Relaxed crystal structures

ZnAlON (Pmn21), relaxed in r2SCAN:
{"group": "Pmn2_1", "cell": {"a": 3.142, "b": 5.476, "c": 5.305}, "sites": [["Zn", "2a", 0, 0.4065, 0.695], ["Al", "2a", 0, 0.073, 0.3117], ["O", "2a", 0, 0.4053, 0.2911], ["N", "2a", 0, 0.0466, 0.6681]]}

ZnAlON (P41), relaxed in r2SCAN:
{"group": "P4_1", "cell": {"a": 5.418, "c": 6.312}, "sites": [["Zn", "4a", 0.8297, 0.2958, 0.005], ["Al", "4a", 0.1768, 0.6789, -0.0147], ["O", "4a", 0.2767, 0.8398, 0.2206], ["N", "4a", 0.341, 0.8081, 0.7575]]}

ZnAlON (R32), relaxed in r2SCAN:
{"group": "R32", "cell": {"a": 7.685, "c": 9.397}, "sites": [["Zn", "9d", 0.7694, 0, 0], ["Al", "9e", 0.2463, 0, 0.5], ["O", "9e", 0.7788, 0, 0.5], ["N", "9d", 0.2743, 0, 0]]}

ZnGaON (Pmn21), relaxed in r2SCAN:
{"group": "Pmn2_1", "cell": {"a": 3.2, "b": 5.526, "c": 5.464}, "sites": [["Zn", "2a", 0, 0.418, 0.69], ["Ga", "2a", 0, 0.0643, 0.3209], ["O", "2a", 0, 0.4159, 0.3061], ["N", "2a", 0, 0.0562, 0.6761]]}

CdBON (R-3c), relaxed in r2SCAN:
{"group": "R-3c", "cell": {"a": 11.702, "c": 6.53}, "sites": [["Cd", "18e", 0.4446, 0, 0.25], ["B", "18e", 0.1204, 0, 0.25], ["O", "18e", 0.2399, 0, 0.25], ["N", "18e", 0.8738, 0, 0.25]]}

ZnAlNS (Pca21), relaxed in r2SCAN:
{"group": "Pca2_1", "cell": {"a": 5.823, "b": 7.222, "c": 5.431}, "sites": [["Zn", "4a", 0.0452, 0.6697, 0.96], ["Al", "4a", 0.1074, 0.0836, 0.0191], ["S", "4a", 0.0587, 0.6419, 0.3886], ["N", "4a", 0.0991, 0.0858, 0.3702]]}

ZnAlON (P42/m), relaxed in r2SCAN:
{"group": "P4_2/m", "cell": {"a": 7.665, "c": 3.142}, "sites": [["Zn", "4j", 0.4374, 0.2198, 0], ["Al", "4j", 0.083, 0.2341, 0], ["O", "4j", 0.243, 0.4116, 0], ["N", "4j", 0.243, 0.0464, 0]]}

ZnAlON (P21/c), relaxed in r2SCAN:
{"group": "P2_1/c", "cell": {"a": 6.335, "b": 5.391, "c": 6.223, "beta": 120.37}, "sites": [["Zn", "4e", 0.6032, 0.1844, 0.1888], ["Al", "4e", 0.0829, 0.1733, 0.1731], ["O", "4e", 0.3871, 0.199, 0.8099], ["N", "4e", 0.9258, 0.1771, 0.8204]]}
